Relaxed crystal structures

KCo4O8 (R3m), relaxed in r2SCAN:
{"group": "R3m", "cell": {"a": 5.581, "c": 19.34}, "sites": [["K", "3a", 0, 0, 0.1667], ["Co", "3a", 0, 0, -0.002], ["Co", "9b", 0.4998, 0.5002, 0.0001], ["O", "3a", 0, 0, 0.3821], ["O", "9b", 0.8346, 0.1654, 0.0482], ["O", "3a", 0, 0, 0.6182], ["O", "9b", 0.1679, 0.8321, 0.9504]]}

ZnCo4O8 (F-43m), relaxed in r2SCAN:
{"group": "F-43m", "cell": {"a": 7.987}, "sites": [["Zn", "4a", 0, 0, 0], ["Co", "16e", 0.6232, 0.6232, 0.6232], ["O", "16e", 0.3922, 0.3922, 0.3922], ["O", "16e", 0.8611, 0.8611, 0.8611]]}

LiV4O8 (I-4m2), relaxed in r2SCAN:
{"group": "I-4m2", "cell": {"a": 5.974, "c": 7.846}, "sites": [["Li", "2a", 0, 0, 0], ["V", "8i", 0.2559, 0, 0.3851], ["O", "8i", 0.2155, 0, 0.6145], ["O", "8i", 0.2804, 0, 0.1339]]}

LiV4O8 (I-4m2), no spin, relaxed in r2SCAN:
{"group": "I-4m2", "cell": {"a": 5.753, "c": 8.16}, "sites": [["Li", "2a", 0, 0, 0], ["V", "8i", 0.2684, 0, 0.3944], ["O", "8i", 0.2197, 0, 0.6122], ["O", "8i", 0.2682, 0, 0.1404]]}

BaCo4O8 (C2/m), relaxed in r2SCAN:
{"group": "C2/m", "cell": {"a": 12.982, "b": 2.922, "c": 9.039, "beta": 132}, "sites": [["Ba", "2a", 0, 0, 0], ["Co", "4i", 0.1452, 0, 0.478], ["Co", "4i", 0.3372, 0, 0.1838], ["O", "4i", 0.0441, 0, 0.7363], ["O", "4i", 0.2932, 0, 0.9367], ["O", "4i", 0.3416, 0, 0.6497], ["O", "4i", 0.3569, 0, 0.3983]]}

KCo4O8 (P21/c), relaxed in r2SCAN:
{"group": "P2_1/c", "cell": {"a": 5.614, "b": 10.274, "c": 8.879, "beta": 89.94}, "sites": [["K", "4e", 0.1236, 0.6627, 0.7584], ["Co", "4e", 0.1275, 0.1026, 0.4223], ["Co", "4e", 0.6228, 0.1026, 0.4215], ["Co", "4e", 0.1265, 0.6062, 0.436], ["Co", "4e", 0.6239, 0.6114, 0.4359], ["O", "4e", 0.1259, 0.1316, 0.2025], ["O", "4e", 0.6238, 0.1338, 0.201], ["O", "4e", 0.1294, 0.4856, 0.1064], ["O", "4e", 0.6205, 0.4847, 0.1071], ["O", "4e", 0.1247, 0.7866, 0.5246], ["O", "4e", 0.6251, 0.7872, 0.5228], ["O", "4e", 0.1294, 0.4275, 0.432], ["O", "4e", 0.621, 0.4295, 0.4309]]}

RbCo4O8 (P63/mmc), relaxed in r2SCAN:
{"group": "P6_3/mmc", "cell": {"a": 5.586, "c": 13.478}, "sites": [["Rb", "2c", "1/3", "2/3", 0.25], ["Co", "2a", 0, 0, 0], ["Co", "6g", 0.5, 0, 0], ["O", "4f", "1/3", "2/3", 0.9312], ["O", "12k", 0.1661, 0.3322, 0.0702]]}

RbCo4O8 (P-1), relaxed in r2SCAN:
{"group": "P-1", "cell": {"a": 5.629, "b": 6.789, "c": 11.799, "alpha": 90.27, "beta": 82.35, "gamma": 78.05}, "sites": [["Rb", "1a", 0, 0, 0], ["Rb", "2i", 0.756, 0.9999, 0.777], ["Co", "2i", 0.704, 0.4924, 0.6841], ["Co", "2i", 0.2037, 0.4925, 0.6842], ["Co", "2i", 0.8999, 0.4994, 0.895], ["Co", "2i", 0.3985, 0.5008, 0.8953], ["Co", "2i", 0.9186, 0.8148, 0.509], ["Co", "2i", 0.4182, 0.8144, 0.5111], ["O", "2i", 0.9346, 0.6317, 0.6238], ["O", "2i", 0.4353, 0.6306, 0.6237], ["O", "2i", 0.6313, 0.6364, 0.8268], ["O", "2i", 0.1307, 0.6417, 0.8268], ["O", "2i", 0.9694, 0.355, 0.7556], ["O", "2i", 0.4657, 0.3589, 0.756], ["O", "2i", 0.8304, 0.6411, 0.0377], ["O", "2i", 0.3331, 0.6437, 0.0377], ["O", "2i", 0.7801, 0.3079, 0.5646], ["O", "2i", 0.2808, 0.3094, 0.5642], ["O", "2i", 0.1113, 0.9593, 0.5825], ["O", "2i", 0.6117, 0.9595, 0.5802]]}
